Relaxed point defects in CaLiAs (P-62m)

Each is one defect in a periodic cell, named by the atoms that it adds and removes. Nearby atoms may have rearranged, and its site needn't be the most stable one. Unless it was free, the lattice is the bulk crystal's, which may come from another functional.

One interstitial H atom (As18Ca18HLi18, charge +1), loosely relaxed in r2SCAN+rVV10:
55
Lattice="7.1166 0 -8.4721 -3.5583 6.1632 -8.4721 3.5583 6.1632 8.4721" pbc="T T T"
As 3.561 6.158 -14.82
Li 2.706 4.699 -12.709
Li 5.225 6.137 -12.696
Li 2.703 7.599 -12.689
Ca 5.028 3.524 -10.639
Ca 0.531 6.148 -10.592
As 3.578 6.149 -10.573
Ca 5.047 8.773 -10.598
Li 6.252 1.403 -8.472
As 3.578 2.072 -8.471
As -0.006 4.111 -8.466
Li 2.725 4.7 -8.472
Li -1.906 6.166 -8.471
Li 5.159 6.284 -8.474
Li 2.722 7.632 -8.474
As 7.102 8.193 -8.473
Li 6.267 10.851 -8.474
Ca 1.489 2.601 -6.365
Ca 0.536 6.157 -6.354
As 3.581 6.151 -6.368
Ca 5.031 3.526 -6.311
Ca 7.665 6.184 -6.318
Ca 5.041 8.776 -6.347
Ca 1.485 9.732 -6.348
As 3.561 2.044 -4.242
As -0.01 4.104 -4.24
As 7.102 4.104 -4.234
Li 2.721 4.715 -4.244
Li 5.225 6.168 -4.235
Li 2.726 7.631 -4.24
As 0.012 8.218 -4.228
As 7.103 8.222 -4.239
As 3.549 10.264 -4.234
Ca 1.491 2.556 -2.239
Ca 0.557 6.184 -2.154
Ca 5.037 3.568 -2.126
As 3.563 6.167 -2.119
Ca 7.654 6.158 -2.119
Ca 5.043 8.77 -2.115
Ca 1.493 9.724 -2.111
As 3.484 2.087 0
H 1.48 3.283 -0.003
As 0.018 4.049 0.002
As 7.097 4.094 -0.007
Li 2.799 4.761 0
Li 5.246 6.176 -0.003
Li 2.714 7.631 0
Ca 7.658 6.148 2.113
As 3.559 6.165 2.117
Ca 1.482 9.723 2.11
Ca 1.493 2.557 2.239
Li 2.723 4.713 4.244
Li 5.229 6.137 4.221
Li 2.706 7.611 4.22
As 3.559 6.159 6.352

One interstitial H atom (As36Ca36HLi36, charge -1), relaxed in r2SCAN+rVV10:
109
Lattice="14.2333 0 0 7.1166 12.3264 0 3.5583 -6.1632 12.7081" pbc="T T T"
Li 13.313 1.412 0.001
As 14.253 4.051 0.014
As 7.114 4.15 0.003
Li 2.72 4.678 0.037
Li 9.84 4.71 0
Li 12.363 6.12 0.017
Li 5.244 6.207 0.019
Li 9.84 7.649 0.038
As 14.236 8.179 0.002
As 7.138 8.279 0.017
Li 20.429 10.919 0.001
Li 1.8 -0.001 0.207
H 2.231 -0.002 2.123
Ca 4.296 0.001 2.123
As 7.249 0.001 2.122
Ca 10.964 0.001 2.122
As 13.789 0.005 2.122
Ca 15.743 2.31 2.122
Ca 8.617 2.671 2.123
Ca 12.203 3.455 2.122
Ca 5.051 3.612 2.122
As 10.697 6.102 2.122
Ca 14.807 6.096 2.122
Ca 7.69 6.232 2.123
As 17.811 6.224 2.122
Ca 12.167 8.71 2.123
Ca 19.317 8.872 2.122
Ca 15.738 9.656 2.122
Ca 8.623 10.012 2.122
Li 16.034 -0.002 4.039
Li 6.315 -1.488 4.25
Li 13.312 -1.407 4.244
Li 13.314 1.412 4.244
As 7.114 4.15 4.242
As 14.254 4.051 4.231
Li 9.84 4.71 4.245
Li 16.954 4.678 4.208
Li 12.363 6.119 4.227
Li 19.477 6.207 4.226
Li 9.84 7.649 4.207
Li 16.954 7.618 4.247
As 14.235 8.179 4.243
As 21.371 8.279 4.229
As 10.623 -2.069 4.276
Li 8.782 0.002 4.293
Li 6.314 1.486 4.251
As 3.621 2.078 4.259
As 10.627 2.076 4.275
As 10.737 10.246 4.259
Ca 15.743 -2.567 6.334
Ca 4.136 -0.004 6.344
Ca 15.738 2.56 6.335
Ca 14.798 6.133 6.347
Ca 7.68 6.196 6.341
Ca 8.613 -2.623 6.373
As 7.132 0.001 6.372
Ca 11.207 0.007 6.371
As 14.217 0 6.356
Ca 8.614 2.628 6.372
Ca 12.183 3.546 6.356
Ca 19.294 3.586 6.359
As 10.679 6.149 6.357
As 17.795 6.178 6.358
Ca 12.178 8.733 6.363
Ca 19.295 8.787 6.352
As 14.237 -4.093 8.464
As 3.566 -2.064 8.479
As 10.669 -2.041 8.483
Li 6.274 -1.464 8.483
Li 13.394 -1.446 8.473
Li 8.8 0.013 8.488
Li 15.917 -0.011 8.473
Li 6.276 1.454 8.473
Li 13.392 1.459 8.482
As 17.796 2.04 8.472
As 10.679 2.071 8.489
As 14.241 4.099 8.474
As 21.344 4.122 8.47
Li 9.835 4.717 8.48
Li 16.949 4.699 8.47
Li 12.358 6.152 8.48
Li 19.475 6.175 8.465
Li 9.834 7.621 8.471
Li 16.95 7.617 8.48
As 14.237 8.203 8.481
Ca 5.063 -3.603 10.619
Ca 12.172 -3.536 10.582
Ca 8.619 -2.578 10.594
Ca 15.741 -2.617 10.596
As 7.121 0.015 10.595
Ca 11.238 0.034 10.612
As 14.238 -0.014 10.596
Ca 18.356 -0.03 10.606
Ca 8.621 2.624 10.601
Ca 15.738 2.57 10.59
Ca 19.288 3.54 10.579
Ca 12.184 3.596 10.62
As 10.659 6.163 10.596
Ca 14.81 6.159 10.61
As 17.807 6.164 10.582
Ca 21.882 6.17 10.582
Li 9.872 -4.677 12.703
As 7.179 -4.084 12.694
As 14.185 -4.088 12.678
Li 20.513 1.455 12.706
As 14.295 4.083 12.695
As 21.298 4.094 12.677
Li 16.99 4.676 12.703
Li 19.456 6.165 12.661

One interstitial H atom (As36Ca36HLi36, atomic moments summing to 0.5 μB), relaxed in r2SCAN+rVV10:
109
Lattice="14.2333 0 0 7.1166 12.3264 0 3.5583 -6.1632 12.7081" pbc="T T T"
As 14.235 4.08 0.007
Li 16.95 4.696 0.013
Li 12.352 6.148 0.004
Li 5.235 6.179 0.004
Li 9.833 7.631 0.012
As 14.23 8.202 0
As 7.121 8.25 0.008
Li 1.739 0 0.067
H 1.898 0.001 2.12
Ca 4.186 -0.001 2.119
As 7.182 0 2.119
Ca 11.012 0.001 2.119
As 13.952 0.002 2.118
Ca 15.739 2.493 2.119
Ca 8.602 2.642 2.119
Ca 12.181 3.53 2.118
Ca 5.055 3.584 2.119
As 10.678 6.142 2.118
Ca 14.79 6.133 2.119
Ca 7.672 6.193 2.118
As 17.795 6.186 2.118
Ca 12.167 8.743 2.119
Ca 19.292 8.797 2.118
Ca 15.723 9.686 2.119
Ca 8.625 9.834 2.119
As 10.647 -2.06 4.249
Li 6.288 -1.468 4.241
Li 15.973 0 4.172
Li 6.288 1.467 4.241
As 3.582 2.065 4.243
As 10.651 2.066 4.248
As 7.11 4.127 4.239
As 14.235 4.08 4.231
Li 9.83 4.713 4.241
Li 16.95 4.696 4.225
Li 12.352 6.148 4.234
Li 19.468 6.179 4.233
Li 9.833 7.631 4.225
Li 16.946 7.615 4.241
As 14.229 8.202 4.238
As 21.354 8.25 4.229
As 10.696 10.262 4.244
Li 13.34 -1.452 4.264
Li 8.773 0.002 4.275
Li 13.34 1.455 4.264
Ca 15.738 -2.591 6.347
As 14.231 0 6.342
Ca 15.734 2.589 6.347
Ca 8.608 -2.614 6.363
Ca 4.122 -0.001 6.353
As 7.118 0.001 6.362
Ca 11.215 0.005 6.363
Ca 8.608 2.614 6.363
Ca 12.173 3.564 6.36
Ca 19.291 3.571 6.357
Ca 7.67 6.178 6.351
As 10.672 6.161 6.358
Ca 14.787 6.152 6.352
As 17.789 6.167 6.354
Ca 12.173 8.752 6.36
Ca 19.286 8.765 6.357
As 14.231 -4.1 8.469
As 3.557 -2.058 8.474
As 10.668 -2.049 8.472
Li 6.272 -1.46 8.476
Li 13.389 -1.452 8.467
Li 8.792 0.003 8.476
Li 15.912 -0.002 8.468
Li 6.271 1.455 8.472
Li 13.391 1.459 8.471
As 17.79 2.05 8.47
As 10.673 2.063 8.476
As 14.232 4.105 8.471
As 21.343 4.114 8.474
Li 9.831 4.711 8.478
Li 16.947 4.704 8.469
Li 12.354 6.161 8.477
Li 19.467 6.167 8.469
Li 9.832 7.622 8.474
Li 16.945 7.618 8.473
As 14.232 8.213 8.475
Ca 5.059 -3.574 10.598
Ca 12.166 -3.549 10.582
Ca 8.615 -2.593 10.588
Ca 15.731 -2.6 10.585
As 7.114 0.004 10.591
Ca 11.228 0.015 10.595
As 14.23 -0.003 10.587
Ca 18.345 -0.011 10.594
Ca 8.612 2.601 10.588
Ca 15.732 2.589 10.586
Ca 19.282 3.55 10.582
Ca 12.18 3.572 10.598
As 10.673 6.164 10.603
Ca 14.797 6.162 10.593
As 17.793 6.164 10.584
Ca 21.89 6.168 10.583
Li 9.846 -4.696 12.705
Li 16.898 -4.708 12.681
As 7.139 -4.097 12.703
As 14.209 -4.097 12.698
As 10.668 -2.036 12.706
Li 13.388 -1.45 12.704
Li 20.504 1.451 12.705
As 14.254 4.099 12.702
As 21.322 4.103 12.697
Li 16.963 4.696 12.705
Li 24.014 4.711 12.681
Li 19.448 6.165 12.67
